Relaxed structures from a DFT study of these cases:
- an O vacancy with added NH near the interface of amorphous SiO2 on amorphous InGaZnO4
- an O vacancy near the interface of amorphous SiO2 on amorphous InGaZnO4

They can include metastable forms and reference structures, such as a clean host or a free molecule. Learned potentials proposed many of the starting structures, and made any amorphous part.

A periodic cell (Ga20HIn20NO149Si35Zn20, charge +4, net moment 2 μB), relaxed in HSE06:
246
Lattice="11 0 0 0 11 0 0 0 26.3236" pbc="T T T"
Si 9.347 10.06 0.081
O 4.759 10.28 0.074
O 7.656 9.969 0.201
O 9.847 0.513 0.406
O 6.781 1.893 0.448
Zn 8.921 2.102 0.456
Zn 0.487 5.811 0.527
O 1.609 7.474 0.486
O 4.701 3.729 0.595
Ga 6.296 0.151 0.691
O 2.185 2.469 0.718
O 2.104 10.382 0.784
In 5.444 5.793 0.879
O 9.582 6.022 0.993
O 6.682 7.457 1.102
O 10.048 9.028 1.147
In 8.649 7.594 1.816
Ga 0.965 8.755 1.812
Zn 3.06 3.866 1.913
In 1.885 0.98 2.139
O 9.201 3.187 2.051
O 1.137 4.741 2.146
O 6.042 10.848 2.47
Zn 4.6 9.44 2.602
O 4.364 5.437 2.653
Ga 10.794 3.608 2.791
O 2.756 8.489 2.787
O 0.061 7.515 3.053
O 0.745 10.28 3.111
Zn 7.928 2.423 3.181
O 6.112 2.878 3.284
O 3.484 10.989 3.309
O 0.582 2.064 3.409
O 3.228 2.606 3.435
O 8.215 8.591 3.597
Zn 3.723 7.029 3.681
Ga 5.58 4.553 3.772
O 7.041 5.667 3.843
Zn 0.893 5.932 3.788
Zn 7.425 10.327 3.77
In 5.017 1.261 3.95
Ga 2.258 9.837 4.087
O 8.58 0.881 4.16
O 5.176 8.293 4.19
O 10.42 4.528 4.427
In 10.647 0.625 4.624
Zn 6.892 7.47 4.734
In 10.017 8.194 4.696
O 2.467 6.168 4.917
Ga 2.5 2.219 5.079
In 8.487 4.985 5.177
O 6.216 10.994 5.239
O 1.704 0.596 5.438
O 4.82 4.64 5.462
O 2.675 9.065 5.657
O 10.495 9.868 5.71
O 7.374 3.316 5.811
O 8.655 6.971 5.758
O 4.195 1.898 5.86
Zn 5.073 9.405 5.859
O 0.262 7.049 6.067
In 7.861 1.249 6.229
Zn 10.838 3.631 6.213
Ga 3.166 4.974 6.224
O 10.043 1.856 6.313
O 1.849 3.565 6.284
Ga 1.981 7.551 6.424
Ga 5.691 3.603 6.75
O 6.243 8.053 6.854
O 9.477 4.846 7.198
In 1.982 10.502 7.225
O 3.215 6.456 7.372
Ga 10.042 6.683 7.402
Ga 4.494 1.007 7.5
O 4.255 10.186 7.503
O 8.124 10.609 7.546
O 6.108 1.893 7.567
Zn 9.993 9.863 7.557
O 3.94 3.932 7.868
O 6.448 4.974 7.869
Zn 5.274 6.696 7.874
Ga 7.52 8.874 7.883
O 1.633 8.621 8.093
O 9.21 8.129 8.22
O 2.764 1.286 8.258
Zn 10.296 1.663 8.303
Ga 2.309 3.079 8.346
Ga 8.073 4.172 8.34
O 0.281 10.977 8.473
O 8.467 2.38 8.569
O 0.488 3.247 8.798
O 0.406 6.181 8.764
Ga 6.826 1.564 9.304
In 2.287 7.053 9.332
O 4.397 7.656 9.432
O 5.088 0.681 9.603
O 6.89 9.067 9.63
In 4.806 9.63 9.603
Zn 4.78 4.261 9.715
Ga 10.798 4.732 9.659
O 8.931 4.981 9.828
Zn 0.871 9.805 10.018
O 6.381 3.245 10.091
O 2.957 3.131 10.21
In 3.271 1.175 10.552
O 3.439 5.669 10.599
O 6.282 6.013 10.744
O 2.792 10.211 10.683
O 7.574 0.805 10.817
Ga 8.021 6.262 10.787
In 8.337 9.855 10.894
O 1.383 8.092 11.038
O 10.322 10.534 11.047
Ga 4.767 6.858 11.205
O 0.444 4.988 11.422
O 9.059 7.592 11.437
Zn 2.347 4.356 11.547
In 7.515 2.753 11.721
O 4.697 8.573 11.974
O 9.448 2.463 12.085
Ga 10.48 0.925 12.227
In 0.104 7.004 12.213
O 3.635 1.298 12.61
O 8.24 5.127 12.558
In 2.654 9.01 12.644
O 0.905 2.032 12.666
Zn 10.757 3.675 12.814
O 7.537 9.535 12.826
O 5.961 2.734 13.047
N 9.354 5.417 13.033
O 4.423 6.003 13.166
Si 5.01 1.469 13.433
O 2.013 6.925 13.429
Zn 8.483 7.956 13.418
Ga 5.746 9.161 13.434
O 5.874 0.126 13.54
O 2.409 4.28 13.516
H 5.197 5.664 13.684
O 10.341 8.278 13.749
O 1.254 10.091 13.715
O 9.786 10.988 13.712
Zn 7.821 0.195 13.97
Si 2.981 5.751 13.979
In 2.321 2.173 14.157
O 6.739 7.638 14.281
Si 10.783 9.768 14.268
O 4.11 9.231 14.445
O 10.014 3.675 14.775
O 4.439 2.007 14.866
O 7.835 2.034 14.853
O 6.172 5.157 14.939
In 6.092 3.198 15.329
O 8.543 6.165 15.444
Si 6.927 6.49 15.424
O 3.355 5.698 15.55
Si 9.124 2.563 15.666
Si 9.516 4.944 15.822
O 10.408 9.825 15.858
Si 4.101 9.684 16.022
O 1.82 1.995 16.063
O 5.486 10.508 16.24
O 9.953 1.387 16.331
O 10.907 5.531 16.307
O 2.828 10.577 16.407
O 7.958 10.788 16.544
O 8.617 3.81 16.635
Si 9.588 10.854 16.791
O 6.503 7.045 16.859
O 4.532 3.777 16.995
O 4.228 8.417 16.994
Si 3.555 5.131 17.057
Si 6.529 0.17 17.249
Si 2.372 0.96 17.15
O 6.195 1.822 17.238
O 2.099 4.787 17.639
Si 0.608 5.419 17.769
Si 5.244 7.455 17.801
O 3.673 1.488 17.997
Si 4.877 2.516 18.017
O 4.368 6.114 18.03
O 1.258 0.687 18.261
O 0.659 6.929 18.313
O 9.908 10.614 18.33
O 10.637 4.459 18.606
O 6.422 10.696 18.764
O 5.882 8.143 19.115
Si 10.934 0.578 19.162
O 10.128 1.968 19.307
O 5.361 3.053 19.428
O 2.658 8.022 19.638
Si 1.214 7.312 19.779
Si 10.376 3.459 19.853
Si 5.905 9.604 19.865
O 4.373 9.887 20.275
O 3.154 3.927 20.446
O 1.371 5.919 20.565
O 0.239 8.332 20.55
O 0.312 10.965 20.58
O 0.705 3.398 20.744
Si 4.726 3.799 20.728
O 9.118 4.001 20.714
O 5.295 5.301 20.869
Si 3.39 8.764 20.885
Si 1.809 4.482 21.131
O 6.767 9.724 21.202
Si 0.684 9.642 21.415
O 4.146 7.615 21.737
O 2.263 9.523 21.744
O 5.006 2.934 22.043
Si 5.077 6.347 22.089
Si 8.85 3.904 22.308
O 6.542 6.892 22.412
O 7.571 2.98 22.581
O 1.979 4.652 22.711
Si 6.83 10.312 22.738
O 6.135 0.765 22.848
O 8.955 7.978 22.813
O 10.928 9.705 22.81
Si 6.151 2.354 23.024
O 10.218 3.384 22.98
O 8.59 5.355 23.02
O 8.417 10.547 23.006
Si 7.916 6.828 23.211
O 4.426 5.507 23.334
Si 9.479 9.404 23.398
O 6.183 9.32 23.81
Si 2.977 5.015 23.909
O 5.796 2.784 24.547
Si 10.619 3.435 24.546
O 2.414 6.31 24.712
O 0.77 2.341 24.821
O 3.021 3.663 24.814
O 7.639 6.886 24.817
O 2.878 9.058 25.042
O 9.653 9.357 24.989
O 3.006 0.887 25.121
O 10.933 4.919 25.153
O 9.162 3.178 25.258
Si 2.276 2.335 25.418
In 8.748 5.247 25.634
In 6.25 8.419 25.596
Si 2.805 7.551 25.673
Si 3.169 10.439 25.871
Si 5.991 3.187 26.096
O 4.359 7.263 26.149
O 6.905 4.535 26.285

A periodic cell (Ga20HIn20NO149Si35Zn20, charge +3, net moment 1 μB), relaxed in HSE06:
246
Lattice="11 0 0 0 11 0 0 0 26.3236" pbc="T T T"
O 6.873 4.551 0.014
O 4.733 10.309 0.039
Si 9.315 10.072 0.071
O 7.624 9.971 0.182
O 9.794 0.529 0.407
O 6.733 1.904 0.45
Zn 8.896 2.132 0.459
Zn 0.443 5.817 0.532
O 1.556 7.492 0.505
O 4.647 3.755 0.578
Ga 6.261 0.156 0.695
O 2.146 2.51 0.713
O 2.103 10.427 0.819
In 5.377 5.805 0.897
O 9.543 6.053 0.981
O 6.628 7.463 1.099
O 10.001 9.039 1.149
In 8.596 7.602 1.822
Zn 3.01 3.874 1.95
Ga 0.907 8.75 1.858
O 9.132 3.26 2.031
In 1.875 1.016 2.164
O 1.078 4.765 2.173
O 5.997 10.826 2.469
O 4.311 5.44 2.685
Zn 4.563 9.429 2.665
Ga 10.717 3.64 2.816
O 2.692 8.483 2.83
O 10.986 7.525 3.095
O 0.691 10.268 3.141
Zn 7.837 2.506 3.15
O 5.998 2.882 3.236
O 0.48 2.058 3.341
O 3.458 10.969 3.365
O 3.133 2.561 3.45
O 8.132 8.563 3.6
Zn 3.648 7.021 3.734
Zn 7.431 10.343 3.746
Ga 5.545 4.557 3.804
Zn 0.826 5.942 3.823
O 7.003 5.664 3.914
In 4.99 1.248 4.003
O 8.508 0.954 4.085
Ga 2.204 9.845 4.127
O 5.098 8.287 4.25
O 10.361 4.556 4.469
In 10.57 0.652 4.582
In 9.933 8.216 4.729
Zn 6.833 7.466 4.772
O 2.385 6.171 4.979
Ga 2.462 2.174 5.132
O 6.239 10.975 5.235
In 8.427 4.978 5.313
O 1.599 0.562 5.442
O 4.757 4.601 5.477
O 7.278 3.294 5.707
O 2.538 9.064 5.715
O 9.982 9.992 5.678
O 8.616 6.971 5.824
O 4.124 1.796 5.906
Zn 5.077 9.436 5.9
In 7.849 1.275 6.178
O 0.187 7.196 6.152
O 9.999 1.893 6.26
O 1.813 3.55 6.276
Zn 10.8 3.679 6.279
Ga 3.118 4.948 6.257
Ga 1.934 7.535 6.511
Ga 5.675 3.596 6.771
O 6.223 8.049 6.858
O 9.418 4.852 7.33
In 1.999 10.509 7.269
O 3.176 6.433 7.416
Ga 9.949 6.712 7.449
O 6.1 1.886 7.532
O 4.237 10.166 7.529
Ga 4.482 0.998 7.647
Zn 9.874 9.955 7.582
O 7.867 10.741 7.776
O 3.931 3.899 7.874
O 6.43 4.978 7.87
Zn 5.279 6.675 7.911
Ga 7.428 8.881 7.954
O 9.158 8.229 8.245
O 1.69 8.634 8.247
O 2.721 1.246 8.32
Zn 10.343 1.689 8.253
Ga 2.346 3.038 8.408
O 0.25 10.974 8.408
O 8.511 2.301 8.501
Ga 7.902 4.062 8.645
O 0.528 3.255 8.761
O 0.388 6.224 8.758
Ga 7.015 1.174 9.09
In 2.343 6.968 9.41
O 4.461 7.602 9.483
O 5.083 0.678 9.604
Ga 10.79 4.736 9.588
O 6.816 8.951 9.69
In 4.754 9.624 9.707
Zn 4.845 4.091 9.758
O 6.578 3.213 9.925
Zn 0.915 9.583 9.944
O 8.962 4.867 9.989
O 3.079 3.082 10.235
O 3.568 5.596 10.607
O 7.636 0.547 10.719
O 2.824 10.136 10.749
In 3.064 1.142 10.805
In 8.39 9.55 10.886
O 10.35 10.248 10.916
O 6.419 5.877 11.067
O 1.449 7.946 11.131
Ga 8.168 5.983 11.228
O 0.511 4.922 11.333
Ga 4.888 6.788 11.251
Zn 2.436 4.343 11.543
In 7.547 2.442 11.576
O 9.119 7.47 11.611
O 9.556 2.305 11.658
Ga 10.548 0.755 11.924
O 4.744 8.511 12.014
O 1.155 1.69 12.05
Zn 10.8 3.511 12.434
In 0.174 6.885 12.385
In 2.701 8.91 12.713
O 3.65 1.371 12.83
O 7.596 9.484 12.838
O 6.05 2.711 12.905
O 8.702 5.074 12.976
O 4.467 5.923 13.216
O 9.925 0.005 13.548
O 5.918 0.127 13.468
Si 5.098 1.523 13.534
O 2.434 4.207 13.487
O 2.079 6.863 13.509
Ga 5.773 9.183 13.458
N 9.81 5.492 13.591
Zn 8.55 7.986 13.59
H 5.253 5.616 13.724
Zn 7.908 0.161 13.816
O 10.427 8.322 13.813
O 1.369 10.118 13.75
In 1.977 2.084 14.008
Si 3.025 5.648 14.016
O 10.838 2.823 14.243
Si 10.87 9.826 14.243
O 6.718 7.729 14.385
O 8.168 1.98 14.492
O 4.141 9.255 14.465
O 4.87 2.085 15.013
O 6.35 5.196 14.987
Si 9.582 2.473 15.179
In 6.545 3.217 15.197
Si 9.631 5.35 15.379
Si 6.924 6.594 15.532
O 3.384 5.636 15.582
O 8.566 6.517 15.666
O 8.974 3.911 15.76
O 10.434 9.947 15.807
O 2.052 2.039 15.976
Si 4.13 9.714 16.038
O 0.041 5.545 16.087
O 5.52 10.527 16.267
O 9.984 1.476 16.358
O 2.846 10.587 16.424
O 8 10.829 16.562
Si 9.622 10.947 16.776
O 6.406 7.028 16.967
O 4.197 8.447 17.013
Si 2.486 1.017 17.118
O 4.577 3.83 17.082
Si 3.539 5.09 17.1
Si 6.573 0.205 17.264
O 6.349 1.866 17.287
O 2.05 4.742 17.622
Si 0.575 5.413 17.633
Si 5.138 7.466 17.87
O 3.808 1.47 17.967
Si 4.98 2.546 17.99
O 4.228 6.154 18.098
O 1.328 0.864 18.219
O 0.632 6.921 18.209
O 10.01 10.667 18.295
O 10.532 4.502 18.458
O 6.432 10.688 18.771
Si 0.008 0.667 19.111
O 5.784 8.159 19.182
O 10.14 2.018 19.285
O 5.393 3.035 19.457
O 2.613 8.122 19.541
Si 1.185 7.367 19.662
Si 10.343 3.538 19.758
Si 5.858 9.642 19.879
O 4.327 9.949 20.295
O 3.154 3.974 20.43
O 0.19 8.387 20.423
O 0.392 0.028 20.522
O 1.399 6.018 20.506
O 0.676 3.531 20.643
Si 4.724 3.805 20.715
O 9.093 4.049 20.659
Si 3.342 8.789 20.834
O 5.313 5.303 20.871
Si 1.804 4.571 21.071
O 6.715 9.761 21.224
Si 0.645 9.664 21.337
O 4.091 7.608 21.651
O 2.203 9.48 21.732
O 4.963 2.962 22.057
Si 5.037 6.37 22.057
Si 8.818 3.934 22.253
O 6.484 6.945 22.415
O 7.544 2.997 22.529
O 1.931 4.723 22.663
O 10.847 9.737 22.71
O 8.906 8 22.82
Si 6.772 10.339 22.758
O 6.092 0.799 22.883
O 10.18 3.421 22.949
Si 6.127 2.392 23.019
O 8.534 5.38 22.968
O 8.357 10.569 23.041
Si 7.865 6.845 23.199
O 4.369 5.555 23.312
Si 9.438 9.431 23.383
O 6.115 9.341 23.819
Si 2.919 5.058 23.88
O 5.8 2.85 24.542
Si 10.566 3.46 24.522
O 2.36 6.341 24.711
O 0.72 2.371 24.814
O 2.96 3.698 24.777
O 7.59 6.886 24.807
O 9.667 9.395 24.972
O 2.956 0.92 25.122
O 10.878 4.94 25.145
O 2.816 9.089 25.065
O 9.111 3.192 25.235
Si 2.228 2.373 25.413
In 8.697 5.258 25.639
In 6.193 8.429 25.596
Si 2.747 7.577 25.685
Si 3.135 10.475 25.881
Si 5.955 3.21 26.107
O 4.299 7.282 26.163

A periodic cell (Ga20HIn20NO149Si35Zn20, charge +2), relaxed in HSE06:
246
Lattice="11 0 0 0 11 0 0 0 26.3236" pbc="T T T"
O 6.871 4.534 0.014
Si 9.312 10.063 0.062
O 4.726 10.299 0.083
O 7.619 9.952 0.173
O 9.766 0.529 0.389
O 6.719 1.888 0.426
Zn 8.866 2.133 0.518
O 1.575 7.471 0.517
O 4.64 3.744 0.573
Zn 0.444 5.804 0.57
Ga 6.272 0.143 0.71
O 2.153 2.486 0.728
O 2.088 10.406 0.818
In 5.4 5.791 0.914
O 9.541 6.037 1.007
O 6.66 7.447 1.116
O 10.012 9.037 1.136
In 8.631 7.608 1.859
Ga 0.951 8.751 1.87
Zn 3.025 3.861 1.96
O 9.127 3.206 2.117
In 1.891 0.995 2.189
O 1.087 4.739 2.192
O 6.054 10.821 2.489
O 4.347 5.418 2.692
Zn 4.603 9.423 2.675
O 2.726 8.48 2.839
Ga 10.734 3.61 2.854
O 0.01 7.502 3.075
O 0.744 10.27 3.138
Zn 7.898 2.44 3.318
O 6.057 2.865 3.251
O 3.498 10.966 3.349
O 0.502 2.032 3.373
O 3.184 2.565 3.466
O 8.191 8.572 3.649
Zn 3.694 7.017 3.735
Ga 5.578 4.537 3.816
Zn 7.423 10.323 3.833
O 7.042 5.641 3.927
Zn 0.849 5.924 3.861
In 5.027 1.24 4.006
Ga 2.244 9.849 4.148
O 8.565 0.872 4.231
O 5.154 8.269 4.229
O 10.385 4.524 4.499
In 10.643 0.636 4.672
Zn 6.869 7.441 4.804
In 9.996 8.175 4.751
O 2.44 6.169 4.961
Ga 2.558 2.217 5.168
In 8.449 4.948 5.327
O 6.192 10.963 5.272
O 1.738 0.588 5.442
O 4.803 4.629 5.49
O 7.295 3.238 5.745
O 2.673 9.055 5.717
O 10.545 9.852 5.715
O 8.655 6.953 5.829
O 4.256 1.902 5.946
Zn 5.062 9.397 5.92
O 0.247 7.056 6.123
In 7.873 1.26 6.342
O 10.056 1.873 6.335
O 1.861 3.572 6.274
Zn 10.855 3.651 6.327
Ga 3.159 4.975 6.27
Ga 1.961 7.549 6.509
Ga 5.654 3.542 6.78
O 6.242 8.003 6.844
O 9.415 4.804 7.316
In 2.038 10.508 7.266
O 3.211 6.454 7.418
Ga 10.02 6.65 7.47
O 8.163 10.534 7.469
Zn 10.026 9.848 7.573
O 4.288 10.181 7.586
Ga 4.535 1.001 7.674
O 6.138 1.883 7.705
O 3.952 3.931 7.89
O 6.441 4.926 7.892
Zn 5.293 6.667 7.935
Ga 7.517 8.842 7.866
O 1.678 8.616 8.199
O 2.784 1.263 8.3
Zn 10.341 1.645 8.331
O 9.217 8.136 8.264
Ga 2.385 3.046 8.446
O 0.332 10.974 8.425
O 8.483 2.259 8.589
Ga 7.975 4.081 8.608
O 0.434 6.149 8.733
O 0.551 3.237 8.756
In 2.326 6.985 9.418
Ga 6.859 1.494 9.522
O 4.468 7.631 9.481
Ga 10.827 4.698 9.646
O 6.869 9.146 9.578
In 4.78 9.64 9.734
O 5.093 0.714 9.766
Zn 4.883 4.196 9.77
O 8.982 4.919 9.96
Zn 0.938 9.649 9.968
O 6.624 3.31 10.087
O 3.142 3.094 10.236
O 3.557 5.626 10.606
O 2.838 10.144 10.731
In 8.427 9.607 10.824
O 10.325 10.394 10.813
In 3.093 1.155 10.854
O 6.393 5.958 10.927
O 7.713 0.782 11.061
O 1.402 7.991 11.116
Ga 8.144 6.052 11.198
O 0.606 4.989 11.303
Ga 4.858 6.818 11.264
Zn 2.457 4.323 11.543
O 9.12 7.533 11.528
O 9.754 2.558 11.589
Ga 10.564 0.907 11.838
In 7.776 2.917 11.825
O 1.254 1.616 11.998
O 4.705 8.532 12.015
In 0.109 6.894 12.367
Zn 10.781 3.801 12.662
In 2.655 8.925 12.712
O 7.515 9.433 12.702
O 8.474 5.082 12.843
O 3.681 1.456 12.86
O 6.056 2.801 12.921
Zn 7.856 0.302 13.239
O 4.428 5.923 13.205
O 9.889 0.055 13.396
O 5.883 0.151 13.423
Si 5.135 1.581 13.544
O 2.371 4.22 13.487
N 9.804 5.361 13.465
O 2.037 6.885 13.494
Zn 8.501 8.004 13.548
Ga 5.74 9.227 13.454
O 10.375 8.381 13.742
O 1.332 10.164 13.738
H 5.202 5.637 13.753
In 1.949 2.02 13.98
Si 2.974 5.66 13.999
Si 10.801 9.894 14.151
O 8.188 1.996 14.292
O 10.876 2.676 14.265
O 6.669 7.794 14.394
O 4.092 9.29 14.453
O 4.966 2.093 15.048
O 6.259 5.248 14.995
Si 9.545 2.432 15.114
In 6.607 3.276 15.143
Si 9.575 5.343 15.202
Si 6.889 6.633 15.51
O 8.902 3.896 15.636
O 3.337 5.652 15.564
O 8.526 6.512 15.566
O 10.344 10.02 15.708
O 2.109 2.037 15.947
O 10.95 5.492 16.019
Si 4.083 9.713 16.035
O 5.454 10.539 16.285
O 9.819 1.5 16.377
O 2.79 10.559 16.455
O 7.932 10.77 16.656
Si 9.539 10.943 16.751
O 6.411 7.05 16.971
O 4.165 8.423 16.982
Si 2.478 1.019 17.109
O 4.511 3.82 17.077
Si 3.49 5.085 17.074
Si 6.511 0.202 17.289
O 6.335 1.861 17.32
O 1.99 4.752 17.58
Si 0.49 5.374 17.563
Si 5.112 7.455 17.847
O 3.797 1.448 17.971
Si 4.955 2.543 17.97
O 4.202 6.14 18.071
O 1.3 0.934 18.197
O 0.529 6.872 18.178
O 10.038 10.634 18.238
O 10.492 4.438 18.424
O 6.327 10.691 18.802
Si 10.993 0.647 19.074
O 5.72 8.144 19.181
O 10.092 1.971 19.305
O 5.354 3.038 19.443
O 2.529 8.063 19.517
Si 1.09 7.322 19.627
Si 10.319 3.498 19.742
Si 5.77 9.625 19.885
O 4.231 9.902 20.296
O 3.131 4.011 20.439
O 0.102 8.355 20.384
O 1.299 5.991 20.504
O 0.406 10.985 20.468
O 0.659 3.492 20.626
Si 4.702 3.802 20.702
O 9.087 4.023 20.664
Si 3.265 8.719 20.813
O 5.327 5.284 20.869
Si 1.757 4.56 21.068
O 6.617 9.737 21.24
Si 0.584 9.622 21.297
O 4.039 7.551 21.625
O 2.124 9.38 21.731
O 4.94 2.947 22.042
Si 5.011 6.342 22.051
Si 8.799 3.908 22.254
O 6.44 6.94 22.442
O 7.527 2.964 22.524
O 1.887 4.714 22.664
O 10.772 9.746 22.658
O 8.869 7.98 22.818
Si 6.702 10.318 22.77
O 6.039 0.786 22.898
Si 6.098 2.381 23.012
O 10.154 3.404 22.977
O 8.499 5.358 22.953
O 8.288 10.542 23.041
Si 7.834 6.82 23.2
O 4.341 5.515 23.295
Si 9.389 9.42 23.369
O 6.054 9.331 23.846
Si 2.892 5.034 23.874
O 5.779 2.86 24.53
Si 10.551 3.445 24.549
O 2.363 6.323 24.716
O 0.705 2.353 24.836
O 2.937 3.673 24.772
O 7.582 6.864 24.812
O 9.655 9.394 24.954
O 2.95 0.898 25.131
O 2.833 9.067 25.077
O 10.873 4.928 25.163
O 9.105 3.184 25.279
Si 2.218 2.35 25.426
In 6.202 8.41 25.616
In 8.698 5.255 25.662
Si 2.761 7.553 25.694
Si 3.136 10.455 25.896
Si 5.945 3.199 26.099
O 4.316 7.256 26.168

A periodic cell (Ga20HIn20NO149Si35Zn20, charge +1, net moment 1 μB), relaxed in HSE06:
246
Lattice="11 0 0 0 11 0 0 0 26.3236" pbc="T T T"
Si 9.309 10.068 0.1
O 7.622 9.956 0.227
O 9.768 0.543 0.365
O 6.725 1.887 0.35
Zn 8.856 2.144 0.536
O 4.666 3.742 0.518
O 1.579 7.494 0.52
Zn 0.45 5.815 0.587
Ga 6.272 0.162 0.72
O 2.188 2.501 0.731
O 2.169 10.453 0.819
In 5.407 5.773 0.886
O 9.543 6.049 0.989
O 6.659 7.428 1.099
O 10.018 9.051 1.171
In 8.621 7.607 1.849
Ga 0.946 8.728 1.915
Zn 3.004 3.878 1.982
O 9.079 3.213 2.132
In 1.913 1.006 2.204
O 1.061 4.731 2.184
O 6.025 10.808 2.486
O 4.328 5.402 2.659
Ga 10.702 3.602 2.847
Zn 4.6 9.41 2.75
O 2.732 8.477 2.853
O -0.001 7.487 3.089
O 0.758 10.269 3.117
O 6.004 2.838 3.204
O 0.461 2.013 3.334
Zn 7.866 2.492 3.399
O 3.497 10.956 3.39
O 3.133 2.556 3.467
O 8.169 8.58 3.614
Zn 3.676 6.996 3.746
Ga 5.558 4.514 3.794
Zn 7.416 10.327 3.834
O 7.026 5.608 3.88
Zn 0.818 5.9 3.883
In 5.026 1.221 4.037
O 8.554 0.872 4.223
Ga 2.224 9.855 4.179
O 5.146 8.232 4.288
O 10.369 4.515 4.487
In 10.628 0.635 4.666
Zn 6.852 7.413 4.785
In 9.943 8.15 4.757
O 2.426 6.135 4.935
Ga 2.541 2.209 5.185
In 8.433 4.965 5.339
O 6.192 10.928 5.282
O 1.713 0.579 5.446
O 4.788 4.607 5.472
O 7.3 3.217 5.63
O 2.625 9.02 5.723
O 10.544 9.832 5.674
O 8.55 6.973 5.779
O 4.231 1.885 5.928
Zn 5.083 9.336 5.999
O 0.172 6.992 6.106
In 7.883 1.267 6.335
O 10.058 1.882 6.328
O 1.866 3.567 6.311
Zn 10.851 3.665 6.328
Ga 3.168 5 6.29
Ga 1.874 7.53 6.505
Ga 5.689 3.582 6.765
O 6.253 8.016 7.01
O 9.439 4.813 7.282
In 2.036 10.494 7.289
O 2.994 6.404 7.448
Zn 10.068 9.826 7.541
O 8.22 10.56 7.45
O 6.146 1.913 7.635
Ga 10.054 6.62 7.552
O 4.245 10.208 7.559
Ga 4.519 1.029 7.659
O 6.576 4.923 7.801
O 3.994 3.919 7.898
Ga 7.564 8.909 7.913
O 1.529 8.614 8.149
O 9.24 8.131 8.246
O 2.746 1.302 8.27
Zn 10.323 1.659 8.34
O 0.305 0 8.425
Ga 2.365 3.088 8.409
Zn 5.749 6.697 8.402
O 8.467 2.273 8.573
Ga 8.01 4.079 8.648
O 0.538 3.251 8.779
O 0.41 6.164 8.829
In 2.33 7.028 9.397
Ga 6.802 1.591 9.479
O 4.373 7.718 9.483
O 5.038 0.78 9.642
O 6.89 9.243 9.613
Ga 10.863 4.688 9.733
In 4.786 9.697 9.735
Zn 4.811 4.151 9.779
O 9.025 4.975 9.922
Zn 0.812 9.623 9.92
O 6.574 3.365 10.111
O 3.064 3.103 10.259
O 6.408 6.35 10.412
O 2.718 10.124 10.485
O 3.6 5.624 10.568
In 3.006 1.128 10.715
O 10.264 10.422 10.859
O 7.526 0.815 11.011
In 8.308 9.805 10.974
Ga 8.056 6.037 11.116
O 1.396 8.037 11.104
Ga 4.85 6.9 11.271
O 0.651 4.961 11.402
O 9.734 2.519 11.547
Zn 2.528 4.376 11.617
O 9.1 7.409 11.695
Ga 10.565 0.922 11.896
O 4.794 8.741 11.938
In 7.658 2.671 12.038
O 1.329 1.501 12.1
In 0.189 6.945 12.393
O 3.844 0.423 12.497
N 7.713 4.765 12.508
In 2.744 9.189 12.572
Zn 10.72 3.764 12.659
O 5.647 2.539 12.924
O 7.588 9.501 12.894
O 4.63 6.3 13.063
H 7.291 4.992 13.418
O 9.951 0.022 13.475
Si 4.888 1.173 13.454
O 2.938 4.459 13.528
O 2.127 7.126 13.491
Ga 5.739 9.174 13.535
O 10.259 5.45 13.627
Zn 8.539 7.929 13.581
O 10.458 8.383 13.799
O 5.961 0.073 13.923
Zn 7.927 0.17 13.913
Si 3.259 6.062 13.876
O 1.388 10.244 13.889
O 8.283 2.051 14.096
In 1.802 1.439 14.169
O 10.943 2.619 14.205
Si 10.836 9.876 14.242
O 6.609 7.739 14.401
In 4.83 3.816 14.469
O 4.054 9.22 14.52
O 3.933 1.879 14.593
Si 9.544 2.503 15.028
O 6.356 5.053 14.979
Si 9.754 5.417 15.161
O 8.538 6.504 15.269
Si 6.877 6.502 15.414
O 3.588 5.871 15.502
O 9.165 3.983 15.568
O 10.361 10.019 15.794
O 10.962 5.791 16.14
Si 4.051 9.579 16.11
O 1.659 1.709 16.152
O 9.733 1.534 16.299
O 5.378 10.435 16.415
O 7.887 10.796 16.487
O 2.771 10.395 16.634
Si 9.496 0.007 16.734
O 4.375 3.769 16.768
O 6.526 6.92 16.927
Si 3.542 5.201 16.989
O 4.223 8.262 17.012
O 6.172 1.79 17.217
Si 6.491 0.186 17.257
Si 2.346 0.836 17.278
O 2.043 4.925 17.482
Si 0.531 5.523 17.611
Si 4.868 2.561 17.819
Si 5.268 7.362 17.838
O 3.665 1.523 17.954
O 4.379 6.019 18.095
O 0.578 6.982 18.297
O 9.876 10.723 18.262
O 1.333 0.627 18.515
O 10.598 4.52 18.463
O 6.515 10.67 18.785
O 5.875 8.111 19.143
Si 10.876 0.616 19.184
O 5.278 3.241 19.216
O 10.126 2.042 19.267
O 2.61 8.087 19.58
Si 10.365 3.553 19.743
Si 1.173 7.362 19.735
Si 5.921 9.598 19.844
O 4.378 9.914 20.223
O 3.133 3.977 20.466
O 0.197 8.369 20.526
Si 4.724 3.868 20.599
O 1.38 6.001 20.557
O 0.06 10.988 20.648
O 0.678 3.499 20.661
O 9.137 4.085 20.669
O 5.265 5.377 20.821
Si 3.348 8.831 20.819
Si 1.784 4.552 21.109
O 6.738 9.701 21.218
Si 0.61 9.678 21.402
O 2.214 9.633 21.642
O 4.076 7.674 21.703
O 5.099 2.952 21.866
Si 5.01 6.4 22.05
Si 8.864 3.943 22.261
O 6.472 6.929 22.422
O 7.621 2.965 22.52
O 1.895 4.705 22.7
Si 6.826 10.323 22.733
O 6.14 0.786 22.817
O 8.908 7.985 22.814
O 10.929 9.643 22.844
Si 6.172 2.385 22.933
O 10.213 3.442 22.986
O 8.531 5.376 22.977
O 8.42 10.554 22.989
Si 7.855 6.842 23.205
O 4.345 5.541 23.274
Si 9.457 9.397 23.412
O 6.194 9.346 23.826
Si 2.909 5.061 23.891
O 5.783 2.861 24.439
Si 10.593 3.461 24.565
O 2.376 6.358 24.711
O 0.749 2.37 24.837
O 2.972 3.704 24.784
O 7.594 6.89 24.81
O 9.607 9.353 25.005
O 2.995 0.93 25.109
O 2.842 9.092 25.069
O 10.909 4.947 25.17
O 9.151 3.19 25.29
Si 2.259 2.373 25.434
In 8.717 5.266 25.64
In 6.211 8.444 25.624
Si 2.769 7.584 25.701
Si 3.177 10.485 25.878
Si 5.955 3.199 26.019
O 6.878 4.537 26.247
O 4.323 7.274 26.163
O 4.783 10.306 26.317
